Relaxed structures from a DFT study of these cases:
- a 2-atom Pt cluster on Ti(0001)
- a single Pt adatom on Ti(0001)
- a 3-atom Pt cluster on Ti(0001)
- a 4-atom Pt cluster on Ti(0001)
- a 5-atom Pt cluster on Ti(0001)
- a 6-atom Pt cluster on Ti(0001)

They can include metastable forms and reference structures, such as a clean host or a free molecule. Learned potentials proposed many of the starting structures, and made any amorphous part.

A slab (Pt4Ti64, net moment 11 μB), relaxed in PBEsol with the first 32 atoms held:
68
Lattice="11.6044 0 0 5.8022 10.0497 0 0 0 25.1666" pbc="T T F"
Ti 0 0 1.982
Ti 2.901 0 1.982
Ti 5.802 0 1.982
Ti 8.703 0 1.982
Ti 1.45 2.512 1.982
Ti 4.352 2.512 1.982
Ti 7.253 2.512 1.982
Ti 10.154 2.512 1.982
Ti 2.901 5.025 1.982
Ti 5.802 5.025 1.982
Ti 8.703 5.025 1.982
Ti 11.604 5.025 1.982
Ti 4.352 7.537 1.982
Ti 7.253 7.537 1.982
Ti 10.154 7.537 1.982
Ti 13.055 7.537 1.982
Ti 2.901 1.675 4.273
Ti 5.802 1.675 4.273
Ti 8.703 1.675 4.273
Ti 11.604 1.675 4.273
Ti 4.352 4.187 4.273
Ti 7.253 4.187 4.273
Ti 10.154 4.187 4.273
Ti 13.055 4.187 4.273
Ti 5.802 6.7 4.273
Ti 8.703 6.7 4.273
Ti 11.604 6.7 4.273
Ti 14.506 6.7 4.273
Ti 7.253 9.212 4.273
Ti 10.154 9.212 4.273
Ti 13.055 9.212 4.273
Ti 15.956 9.212 4.273
Ti 10.177 2.389 6.542
Ti 5.959 0.102 6.606
Ti 4.388 2.462 6.631
Ti 8.622 4.98 6.564
Ti 11.75 5.14 6.608
Ti 10.187 7.423 6.574
Ti 4.343 7.472 6.627
Ti 7.143 7.653 6.643
Ti 14.515 9.9 6.606
Ti 8.64 10.007 6.595
Ti 7.238 2.602 6.654
Ti 12.89 2.592 6.671
Ti 2.977 4.918 6.679
Ti 12.931 7.571 6.731
Ti 0.072 0.04 6.75
Ti 5.908 5.008 6.81
Ti 10.263 4.168 8.586
Ti 10.261 9.266 8.615
Ti 8.668 1.547 8.682
Ti 2.817 1.744 8.702
Ti 8.575 6.705 8.678
Ti 14.466 6.674 8.754
Ti 16.009 9.143 8.803
Ti 5.806 1.73 8.892
Ti 4.404 4.106 8.894
Ti 13.066 4.29 8.861
Ti 5.774 6.75 8.853
Ti 13.062 9.212 8.884
Ti 11.488 1.705 8.956
Ti 11.423 6.723 9.027
Ti 7.395 9.271 9.028
Ti 7.473 4.14 9.051
Pt 4.067 0.803 10.498
Pt 9.59 2.795 10.525
Pt 9.537 5.488 10.58
Pt 9.347 8.156 10.577

A slab (Pt4Ti64, net moment 11.4 μB), relaxed in PBEsol with the first 32 atoms held:
68
Lattice="11.6044 0 0 5.8022 10.0497 0 0 0 25.1666" pbc="T T F"
Ti 0 0 1.982
Ti 2.901 0 1.982
Ti 5.802 0 1.982
Ti 8.703 0 1.982
Ti 1.45 2.512 1.982
Ti 4.352 2.512 1.982
Ti 7.253 2.512 1.982
Ti 10.154 2.512 1.982
Ti 2.901 5.025 1.982
Ti 5.802 5.025 1.982
Ti 8.703 5.025 1.982
Ti 11.604 5.025 1.982
Ti 4.352 7.537 1.982
Ti 7.253 7.537 1.982
Ti 10.154 7.537 1.982
Ti 13.055 7.537 1.982
Ti 2.901 1.675 4.273
Ti 5.802 1.675 4.273
Ti 8.703 1.675 4.273
Ti 11.604 1.675 4.273
Ti 4.352 4.187 4.273
Ti 7.253 4.187 4.273
Ti 10.154 4.187 4.273
Ti 13.055 4.187 4.273
Ti 5.802 6.7 4.273
Ti 8.703 6.7 4.273
Ti 11.604 6.7 4.273
Ti 14.506 6.7 4.273
Ti 7.253 9.212 4.273
Ti 10.154 9.212 4.273
Ti 13.055 9.212 4.273
Ti 15.956 9.212 4.273
Ti 5.848 0.005 6.597
Ti 8.78 0.043 6.618
Ti 2.756 0.056 6.616
Ti 10.121 2.538 6.636
Ti 5.855 5.024 6.621
Ti 8.684 4.989 6.649
Ti 10.195 7.493 6.567
Ti 13.064 7.527 6.606
Ti 7.28 7.629 6.607
Ti 15.89 7.579 6.63
Ti 4.397 2.358 6.678
Ti 7.196 2.463 6.74
Ti 13.117 2.64 6.694
Ti 11.625 5.011 6.691
Ti 14.504 5.061 6.669
Ti 5.802 10.01 6.66
Ti 11.632 1.714 8.738
Ti 4.371 4.097 8.748
Ti 10.07 9.259 8.67
Ti 8.762 1.67 8.836
Ti 5.784 6.723 8.762
Ti 8.702 6.739 8.772
Ti 13.122 9.246 8.762
Ti 15.965 9.238 8.844
Ti 2.849 1.676 8.85
Ti 7.229 4.172 8.902
Ti 10.173 4.192 8.873
Ti 14.511 6.72 8.878
Ti 11.613 6.781 8.872
Ti 7.217 9.209 8.885
Ti 5.788 1.508 8.958
Ti 13.077 4.28 8.964
Pt 11.505 8.692 10.512
Pt 4.431 5.665 10.558
Pt 7.241 5.88 10.64
Pt 10.068 5.901 10.633

A slab (Pt4Ti64, net moment 10.1 μB), relaxed in r2SCAN+rVV10 with the first 32 atoms held:
68
Lattice="11.712 0 0 5.856 10.1429 0 0 0 25.4" pbc="T T F"
Ti 0 0 2
Ti 2.928 0 2
Ti 5.856 0 2
Ti 8.784 0 2
Ti 1.464 2.535 2
Ti 4.392 2.535 2
Ti 7.32 2.535 2
Ti 10.248 2.535 2
Ti 2.928 5.072 2
Ti 5.856 5.072 2
Ti 8.784 5.072 2
Ti 11.712 5.072 2
Ti 4.392 7.607 2
Ti 7.32 7.607 2
Ti 10.248 7.607 2
Ti 13.176 7.607 2
Ti 2.928 1.691 4.313
Ti 5.856 1.691 4.313
Ti 8.784 1.691 4.313
Ti 11.712 1.691 4.313
Ti 4.392 4.226 4.313
Ti 7.32 4.226 4.313
Ti 10.248 4.226 4.313
Ti 13.176 4.226 4.313
Ti 5.856 6.762 4.313
Ti 8.784 6.762 4.313
Ti 11.712 6.762 4.313
Ti 14.64 6.762 4.313
Ti 7.32 9.297 4.313
Ti 10.248 9.297 4.313
Ti 13.176 9.297 4.313
Ti 16.104 9.297 4.313
Ti 5.987 0.097 6.701
Ti 10.265 2.426 6.651
Ti 4.414 2.495 6.733
Ti 8.708 5.033 6.663
Ti 11.821 5.18 6.723
Ti 10.276 7.509 6.675
Ti 14.652 10.018 6.719
Ti 8.725 10.131 6.69
Ti 7.298 2.619 6.787
Ti 13.033 2.608 6.771
Ti 2.986 4.991 6.799
Ti 4.373 7.56 6.765
Ti 13.058 7.62 6.837
Ti 7.242 7.729 6.752
Ti 0.071 0.032 6.855
Ti 5.957 5.06 6.878
Ti 10.328 4.192 8.715
Ti 10.33 9.33 8.728
Ti 8.748 1.57 8.827
Ti 2.856 1.764 8.844
Ti 8.674 6.739 8.805
Ti 14.574 6.743 8.93
Ti 5.843 1.712 9.023
Ti 4.465 4.164 9.011
Ti 13.15 4.293 8.997
Ti 5.862 6.783 8.985
Ti 13.159 9.296 8.998
Ti 16.164 9.272 8.962
Ti 11.617 1.718 9.088
Ti 7.534 4.18 9.208
Ti 11.512 6.783 9.185
Ti 7.488 9.347 9.158
Pt 4.09 0.755 10.628
Pt 9.705 2.806 10.665
Pt 9.621 5.51 10.721
Pt 9.464 8.191 10.708

A slab (Pt4Ti64, net moment 12.9 μB), relaxed in RPBE with the first 32 atoms held:
68
Lattice="11.8676 0 0 5.9338 10.2777 0 0 0 25.7376" pbc="T T F"
Ti 0 0 2.027
Ti 2.967 0 2.027
Ti 5.934 0 2.027
Ti 8.9 0 2.027
Ti 1.483 2.569 2.027
Ti 4.451 2.569 2.027
Ti 7.418 2.569 2.027
Ti 10.384 2.569 2.027
Ti 2.967 5.139 2.027
Ti 5.934 5.139 2.027
Ti 8.9 5.139 2.027
Ti 11.867 5.139 2.027
Ti 4.451 7.708 2.027
Ti 7.418 7.708 2.027
Ti 10.384 7.708 2.027
Ti 13.351 7.708 2.027
Ti 2.967 1.713 4.37
Ti 5.934 1.713 4.37
Ti 8.9 1.713 4.37
Ti 11.867 1.713 4.37
Ti 4.451 4.282 4.37
Ti 7.418 4.282 4.37
Ti 10.384 4.282 4.37
Ti 13.351 4.282 4.37
Ti 5.934 6.852 4.37
Ti 8.9 6.852 4.37
Ti 11.867 6.852 4.37
Ti 14.835 6.852 4.37
Ti 7.418 9.421 4.37
Ti 10.384 9.421 4.37
Ti 13.351 9.421 4.37
Ti 16.318 9.421 4.37
Ti 10.415 2.458 6.717
Ti 8.825 5.092 6.733
Ti 10.418 7.614 6.75
Ti 6.055 0.088 6.765
Ti 4.47 2.535 6.799
Ti 7.405 2.645 6.822
Ti 13.212 2.627 6.832
Ti 3.041 5.061 6.843
Ti 11.983 5.246 6.781
Ti 4.436 7.67 6.808
Ti 7.333 7.815 6.801
Ti 8.846 10.242 6.766
Ti 14.837 10.156 6.776
Ti 0.067 0.029 6.91
Ti 13.234 7.725 6.899
Ti 6.031 5.112 6.959
Ti 10.47 4.25 8.822
Ti 8.881 1.608 8.921
Ti 2.901 1.755 8.933
Ti 8.787 6.839 8.899
Ti 10.472 9.465 8.862
Ti 13.36 4.357 9.042
Ti 14.788 6.828 8.982
Ti 5.906 6.89 9.042
Ti 16.359 9.374 9.024
Ti 5.934 1.749 9.082
Ti 4.494 4.208 9.093
Ti 13.348 9.43 9.061
Ti 11.771 1.737 9.158
Ti 7.617 4.242 9.242
Ti 11.675 6.855 9.23
Ti 7.551 9.448 9.208
Pt 4.223 0.855 10.766
Pt 9.898 2.814 10.801
Pt 9.758 5.606 10.845
Pt 9.489 8.348 10.836

A slab (Pt5Ti64, net moment 10.4 μB), relaxed in PBEsol with the first 32 atoms held:
69
Lattice="11.6044 0 0 5.8022 10.0497 0 0 0 25.1666" pbc="T T F"
Ti 0 0 1.982
Ti 2.901 0 1.982
Ti 5.802 0 1.982
Ti 8.703 0 1.982
Ti 1.45 2.512 1.982
Ti 4.352 2.512 1.982
Ti 7.253 2.512 1.982
Ti 10.154 2.512 1.982
Ti 2.901 5.025 1.982
Ti 5.802 5.025 1.982
Ti 8.703 5.025 1.982
Ti 11.604 5.025 1.982
Ti 4.352 7.537 1.982
Ti 7.253 7.537 1.982
Ti 10.154 7.537 1.982
Ti 13.055 7.537 1.982
Ti 2.901 1.675 4.273
Ti 5.802 1.675 4.273
Ti 8.703 1.675 4.273
Ti 11.604 1.675 4.273
Ti 4.352 4.187 4.273
Ti 7.253 4.187 4.273
Ti 10.154 4.187 4.273
Ti 13.055 4.187 4.273
Ti 5.802 6.7 4.273
Ti 8.703 6.7 4.273
Ti 11.604 6.7 4.273
Ti 14.506 6.7 4.273
Ti 7.253 9.212 4.273
Ti 10.154 9.212 4.273
Ti 13.055 9.212 4.273
Ti 15.956 9.212 4.273
Ti 10.192 2.423 6.549
Ti 14.51 9.926 6.55
Ti 5.988 0.092 6.644
Ti 4.368 2.439 6.625
Ti 7.162 2.626 6.617
Ti 8.632 4.951 6.579
Ti 11.725 5.158 6.627
Ti 4.334 7.392 6.6
Ti 10.196 7.456 6.587
Ti 8.674 9.983 6.59
Ti 0.116 0.099 6.7
Ti 12.87 2.609 6.697
Ti 2.927 4.911 6.672
Ti 7.089 7.659 6.659
Ti 5.903 5.034 6.771
Ti 12.955 7.58 6.768
Ti 8.604 1.619 8.62
Ti 10.26 4.185 8.635
Ti 2.768 1.731 8.695
Ti 8.584 6.734 8.659
Ti 16.077 9.095 8.675
Ti 10.287 9.29 8.654
Ti 14.474 6.647 8.802
Ti 5.774 1.747 8.91
Ti 4.38 4.117 8.851
Ti 13.025 4.291 8.883
Ti 5.774 6.705 8.888
Ti 11.409 1.659 9.033
Ti 7.429 4.188 9.04
Ti 11.433 6.76 9.044
Ti 13.198 9.241 8.954
Ti 7.393 9.285 9.008
Pt 9.31 0.221 10.536
Pt 4.015 0.856 10.516
Pt 9.392 2.911 10.577
Pt 9.499 5.55 10.589
Pt 9.321 8.204 10.581

A slab (Pt5Ti64, net moment 12.6 μB), relaxed in r2SCAN+rVV10 with the first 32 atoms held:
69
Lattice="11.712 0 0 5.856 10.1429 0 0 0 25.4" pbc="T T F"
Ti 0 0 2
Ti 2.928 0 2
Ti 5.856 0 2
Ti 8.784 0 2
Ti 1.464 2.535 2
Ti 4.392 2.535 2
Ti 7.32 2.535 2
Ti 10.248 2.535 2
Ti 2.928 5.072 2
Ti 5.856 5.072 2
Ti 8.784 5.072 2
Ti 11.712 5.072 2
Ti 4.392 7.607 2
Ti 7.32 7.607 2
Ti 10.248 7.607 2
Ti 13.176 7.607 2
Ti 2.928 1.691 4.313
Ti 5.856 1.691 4.313
Ti 8.784 1.691 4.313
Ti 11.712 1.691 4.313
Ti 4.392 4.226 4.313
Ti 7.32 4.226 4.313
Ti 10.248 4.226 4.313
Ti 13.176 4.226 4.313
Ti 5.856 6.762 4.313
Ti 8.784 6.762 4.313
Ti 11.712 6.762 4.313
Ti 14.64 6.762 4.313
Ti 7.32 9.297 4.313
Ti 10.248 9.297 4.313
Ti 13.176 9.297 4.313
Ti 16.104 9.297 4.313
Ti 14.652 10.027 6.645
Ti 6.025 0.094 6.737
Ti 4.398 2.476 6.728
Ti 10.293 2.458 6.654
Ti 7.239 2.643 6.739
Ti 8.717 5.01 6.677
Ti 11.795 5.2 6.74
Ti 4.374 7.494 6.71
Ti 10.284 7.54 6.679
Ti 7.194 7.733 6.749
Ti 8.758 10.102 6.685
Ti 0.112 0.087 6.834
Ti 13.013 2.609 6.795
Ti 2.947 4.992 6.796
Ti 5.949 5.08 6.859
Ti 13.068 7.637 6.858
Ti 8.705 1.625 8.733
Ti 2.812 1.744 8.83
Ti 10.328 4.205 8.765
Ti 8.692 6.775 8.775
Ti 16.214 9.198 8.827
Ti 10.369 9.362 8.761
Ti 14.589 6.755 8.945
Ti 5.829 1.734 9.026
Ti 4.444 4.164 8.98
Ti 13.118 4.29 9.002
Ti 5.865 6.778 8.994
Ti 13.299 9.325 9.052
Ti 7.49 9.354 9.134
Ti 11.528 1.682 9.196
Ti 7.501 4.21 9.19
Ti 11.529 6.813 9.182
Pt 4.058 0.817 10.639
Pt 9.331 0.217 10.668
Pt 9.447 2.923 10.711
Pt 9.574 5.578 10.72
Pt 9.443 8.244 10.703

A slab (Pt5Ti64, net moment 14 μB), relaxed in RPBE with the first 32 atoms held:
69
Lattice="11.8676 0 0 5.9338 10.2777 0 0 0 25.7376" pbc="T T F"
Ti 0 0 2.027
Ti 2.967 0 2.027
Ti 5.934 0 2.027
Ti 8.9 0 2.027
Ti 1.483 2.569 2.027
Ti 4.451 2.569 2.027
Ti 7.418 2.569 2.027
Ti 10.384 2.569 2.027
Ti 2.967 5.139 2.027
Ti 5.934 5.139 2.027
Ti 8.9 5.139 2.027
Ti 11.867 5.139 2.027
Ti 4.451 7.708 2.027
Ti 7.418 7.708 2.027
Ti 10.384 7.708 2.027
Ti 13.351 7.708 2.027
Ti 2.967 1.713 4.37
Ti 5.934 1.713 4.37
Ti 8.9 1.713 4.37
Ti 11.867 1.713 4.37
Ti 4.451 4.282 4.37
Ti 7.418 4.282 4.37
Ti 10.384 4.282 4.37
Ti 13.351 4.282 4.37
Ti 5.934 6.852 4.37
Ti 8.9 6.852 4.37
Ti 11.867 6.852 4.37
Ti 14.835 6.852 4.37
Ti 7.418 9.421 4.37
Ti 10.384 9.421 4.37
Ti 13.351 9.421 4.37
Ti 16.318 9.421 4.37
Ti 10.431 2.487 6.722
Ti 8.845 5.06 6.747
Ti 14.834 10.159 6.72
Ti 6.086 0.076 6.807
Ti 4.451 2.519 6.798
Ti 7.338 2.665 6.784
Ti 3 5.066 6.846
Ti 11.954 5.258 6.797
Ti 4.441 7.592 6.774
Ti 10.432 7.651 6.755
Ti 7.288 7.825 6.806
Ti 8.878 10.226 6.769
Ti 0.105 0.083 6.874
Ti 13.188 2.636 6.86
Ti 6.04 5.141 6.935
Ti 13.259 7.724 6.925
Ti 8.827 1.644 8.837
Ti 2.857 1.752 8.936
Ti 10.486 4.253 8.876
Ti 8.803 6.865 8.863
Ti 16.416 9.32 8.925
Ti 10.498 9.486 8.902
Ti 14.808 6.826 9.026
Ti 5.902 1.768 9.099
Ti 4.495 4.223 9.058
Ti 13.338 4.363 9.057
Ti 5.928 6.864 9.069
Ti 13.467 9.441 9.141
Ti 11.697 1.708 9.225
Ti 7.605 4.254 9.239
Ti 11.685 6.884 9.239
Ti 7.554 9.454 9.196
Pt 9.393 0.175 10.804
Pt 4.17 0.895 10.787
Pt 9.576 2.95 10.843
Pt 9.681 5.655 10.846
Pt 9.461 8.376 10.838

A slab (Pt6Ti64, net moment 10.4 μB), relaxed in PBEsol with the first 32 atoms held:
70
Lattice="11.6044 0 0 5.8022 10.0497 0 0 0 25.1666" pbc="T T F"
Ti 0 0 1.982
Ti 2.901 0 1.982
Ti 5.802 0 1.982
Ti 8.703 0 1.982
Ti 1.45 2.512 1.982
Ti 4.352 2.512 1.982
Ti 7.253 2.512 1.982
Ti 10.154 2.512 1.982
Ti 2.901 5.025 1.982
Ti 5.802 5.025 1.982
Ti 8.703 5.025 1.982
Ti 11.604 5.025 1.982
Ti 4.352 7.537 1.982
Ti 7.253 7.537 1.982
Ti 10.154 7.537 1.982
Ti 13.055 7.537 1.982
Ti 2.901 1.675 4.273
Ti 5.802 1.675 4.273
Ti 8.703 1.675 4.273
Ti 11.604 1.675 4.273
Ti 4.352 4.187 4.273
Ti 7.253 4.187 4.273
Ti 10.154 4.187 4.273
Ti 13.055 4.187 4.273
Ti 5.802 6.7 4.273
Ti 8.703 6.7 4.273
Ti 11.604 6.7 4.273
Ti 14.506 6.7 4.273
Ti 7.253 9.212 4.273
Ti 10.154 9.212 4.273
Ti 13.055 9.212 4.273
Ti 15.956 9.212 4.273
Ti 10.235 2.407 6.548
Ti 7.303 2.636 6.549
Ti 14.373 10.03 6.549
Ti 0.085 0.087 6.645
Ti 4.205 2.548 6.579
Ti 8.585 5.055 6.645
Ti 11.709 5.133 6.579
Ti 4.393 7.393 6.578
Ti 11.637 9.932 6.645
Ti 2.971 0.003 6.65
Ti 2.901 5.025 6.681
Ti 10.12 7.473 6.651
Ti 7.214 7.597 6.651
Ti 12.929 2.554 6.766
Ti 5.829 4.894 6.765
Ti 13.152 7.625 6.766
Ti 5.741 1.746 8.6
Ti 8.703 1.674 8.641
Ti 10.246 4.204 8.6
Ti 15.925 9.123 8.6
Ti 2.84 1.679 8.866
Ti 4.306 4.121 8.875
Ti 13.021 4.26 8.875
Ti 5.828 6.644 8.865
Ti 8.657 6.702 8.873
Ti 11.637 6.75 8.866
Ti 14.585 6.693 8.875
Ti 7.278 9.249 8.872
Ti 10.173 9.171 8.872
Ti 11.471 1.627 9.06
Ti 7.361 4.095 9.061
Ti 13.079 9.351 9.06
Pt 4.497 0.87 10.543
Pt 10.11 5.719 10.543
Pt 5.701 8.481 10.543
Pt 9.607 0.376 10.637
Pt 7.128 1.541 10.637
Pt 9.377 3.104 10.637

A slab (Pt6Ti64, net moment 10.8 μB), relaxed in PBEsol with the first 32 atoms held:
70
Lattice="11.6044 0 0 5.8022 10.0497 0 0 0 25.1666" pbc="T T F"
Ti 0 0 1.982
Ti 2.901 0 1.982
Ti 5.802 0 1.982
Ti 8.703 0 1.982
Ti 1.45 2.512 1.982
Ti 4.352 2.512 1.982
Ti 7.253 2.512 1.982
Ti 10.154 2.512 1.982
Ti 2.901 5.025 1.982
Ti 5.802 5.025 1.982
Ti 8.703 5.025 1.982
Ti 11.604 5.025 1.982
Ti 4.352 7.537 1.982
Ti 7.253 7.537 1.982
Ti 10.154 7.537 1.982
Ti 13.055 7.537 1.982
Ti 2.901 1.675 4.273
Ti 5.802 1.675 4.273
Ti 8.703 1.675 4.273
Ti 11.604 1.675 4.273
Ti 4.352 4.187 4.273
Ti 7.253 4.187 4.273
Ti 10.154 4.187 4.273
Ti 13.055 4.187 4.273
Ti 5.802 6.7 4.273
Ti 8.703 6.7 4.273
Ti 11.604 6.7 4.273
Ti 14.506 6.7 4.273
Ti 7.253 9.212 4.273
Ti 10.154 9.212 4.273
Ti 13.055 9.212 4.273
Ti 15.956 9.212 4.273
Ti 2.778 0.102 6.558
Ti 5.914 0.071 6.577
Ti 7.208 2.512 6.63
Ti 10.227 2.606 6.591
Ti 5.808 4.948 6.593
Ti 2.987 4.958 6.613
Ti 4.411 7.633 6.612
Ti 7.346 7.561 6.613
Ti 12.902 7.559 6.588
Ti 14.557 9.925 6.606
Ti 11.48 0.072 6.71
Ti 4.378 2.386 6.726
Ti 13.067 2.593 6.72
Ti 8.643 5.009 6.666
Ti 11.745 5.125 6.739
Ti 10.144 7.404 6.66
Ti 14.437 6.722 8.643
Ti 10.084 9.304 8.601
Ti 8.832 1.64 8.683
Ti 5.8 6.596 8.723
Ti 10.226 4.255 8.814
Ti 7.204 9.244 8.79
Ti 13.119 9.189 8.8
Ti 2.856 1.641 8.871
Ti 11.596 1.768 8.859
Ti 4.37 4.124 8.868
Ti 7.266 4.107 8.869
Ti 13.169 4.312 8.93
Ti 8.661 6.67 8.935
Ti 5.892 1.596 8.984
Ti 15.972 9.146 9.043
Ti 11.539 6.858 9.063
Pt 4.112 5.989 10.503
Pt 8.801 3.257 10.565
Pt 8.777 8.44 10.603
Pt 11.407 9.013 10.621
Pt 7.568 0.795 10.675
Pt 6.074 8.004 10.663

A slab (Pt6Ti64, net moment 13.6 μB), relaxed in r2SCAN+rVV10 with the first 32 atoms held:
70
Lattice="11.712 0 0 5.856 10.1429 0 0 0 25.4" pbc="T T F"
Ti 0 0 2
Ti 2.928 0 2
Ti 5.856 0 2
Ti 8.784 0 2
Ti 1.464 2.535 2
Ti 4.392 2.535 2
Ti 7.32 2.535 2
Ti 10.248 2.535 2
Ti 2.928 5.072 2
Ti 5.856 5.072 2
Ti 8.784 5.072 2
Ti 11.712 5.072 2
Ti 4.392 7.607 2
Ti 7.32 7.607 2
Ti 10.248 7.607 2
Ti 13.176 7.607 2
Ti 2.928 1.691 4.313
Ti 5.856 1.691 4.313
Ti 8.784 1.691 4.313
Ti 11.712 1.691 4.313
Ti 4.392 4.226 4.313
Ti 7.32 4.226 4.313
Ti 10.248 4.226 4.313
Ti 13.176 4.226 4.313
Ti 5.856 6.762 4.313
Ti 8.784 6.762 4.313
Ti 11.712 6.762 4.313
Ti 14.64 6.762 4.313
Ti 7.32 9.297 4.313
Ti 10.248 9.297 4.313
Ti 13.176 9.297 4.313
Ti 16.104 9.297 4.313
Ti 3.001 0.014 6.74
Ti 0.059 0.08 6.745
Ti 10.325 2.444 6.676
Ti 4.272 2.567 6.693
Ti 7.36 2.648 6.676
Ti 8.686 5.082 6.745
Ti 11.799 5.16 6.693
Ti 4.425 7.487 6.694
Ti 10.223 7.538 6.74
Ti 7.272 7.663 6.741
Ti 11.752 10.053 6.745
Ti 14.523 10.121 6.676
Ti 2.928 5.072 6.793
Ti 13.084 2.531 6.85
Ti 5.906 4.995 6.85
Ti 13.217 7.689 6.85
Ti 5.809 1.737 8.756
Ti 8.784 1.69 8.782
Ti 10.311 4.244 8.755
Ti 16.088 9.234 8.756
Ti 2.894 1.679 9.006
Ti 4.394 4.198 8.977
Ti 13.15 4.239 8.977
Ti 5.883 6.739 9.006
Ti 8.723 6.784 8.968
Ti 11.718 6.797 9.006
Ti 14.664 6.778 8.977
Ti 10.259 9.234 8.967
Ti 7.37 9.339 8.968
Ti 11.598 1.661 9.218
Ti 7.403 4.143 9.217
Ti 13.207 9.411 9.217
Pt 4.551 0.794 10.678
Pt 10.123 5.803 10.678
Pt 5.822 8.616 10.678
Pt 9.779 0.44 10.786
Pt 7.206 1.453 10.786
Pt 9.37 3.175 10.785

A slab (Pt6Ti64, net moment 15.3 μB), relaxed in RPBE with the first 32 atoms held:
70
Lattice="11.8676 0 0 5.9338 10.2777 0 0 0 25.7376" pbc="T T F"
Ti 0 0 2.027
Ti 2.967 0 2.027
Ti 5.934 0 2.027
Ti 8.9 0 2.027
Ti 1.483 2.569 2.027
Ti 4.451 2.569 2.027
Ti 7.418 2.569 2.027
Ti 10.384 2.569 2.027
Ti 2.967 5.139 2.027
Ti 5.934 5.139 2.027
Ti 8.9 5.139 2.027
Ti 11.867 5.139 2.027
Ti 4.451 7.708 2.027
Ti 7.418 7.708 2.027
Ti 10.384 7.708 2.027
Ti 13.351 7.708 2.027
Ti 2.967 1.713 4.37
Ti 5.934 1.713 4.37
Ti 8.9 1.713 4.37
Ti 11.867 1.713 4.37
Ti 4.451 4.282 4.37
Ti 7.418 4.282 4.37
Ti 10.384 4.282 4.37
Ti 13.351 4.282 4.37
Ti 5.934 6.852 4.37
Ti 8.9 6.852 4.37
Ti 11.867 6.852 4.37
Ti 14.835 6.852 4.37
Ti 7.418 9.421 4.37
Ti 10.384 9.421 4.37
Ti 13.351 9.421 4.37
Ti 16.318 9.421 4.37
Ti 3.031 0.016 6.806
Ti 0.04 0.069 6.811
Ti 10.46 2.498 6.751
Ti 4.352 2.597 6.764
Ti 7.441 2.671 6.751
Ti 2.967 5.139 6.821
Ti 8.821 5.139 6.811
Ti 11.941 5.209 6.764
Ti 4.476 7.61 6.764
Ti 10.366 7.645 6.806
Ti 7.372 7.756 6.806
Ti 11.908 10.208 6.811
Ti 14.735 10.248 6.751
Ti 13.274 2.561 6.889
Ti 5.98 5.075 6.889
Ti 13.383 7.78 6.889
Ti 8.901 1.713 8.924
Ti 5.88 1.758 8.903
Ti 10.45 4.306 8.903
Ti 16.306 9.353 8.904
Ti 4.423 4.266 9.03
Ti 13.351 4.314 9.03
Ti 14.862 6.836 9.03
Ti 2.952 1.72 9.078
Ti 5.935 6.836 9.078
Ti 8.848 6.869 9.054
Ti 11.881 6.86 9.077
Ti 10.396 9.367 9.054
Ti 7.458 9.459 9.054
Ti 11.78 1.693 9.213
Ti 7.478 4.217 9.213
Ti 13.378 9.507 9.213
Pt 4.537 0.785 10.823
Pt 10.28 5.955 10.823
Pt 5.952 8.675 10.823
Pt 10.095 0.569 10.915
Pt 7.313 1.253 10.915
Pt 9.296 3.319 10.915
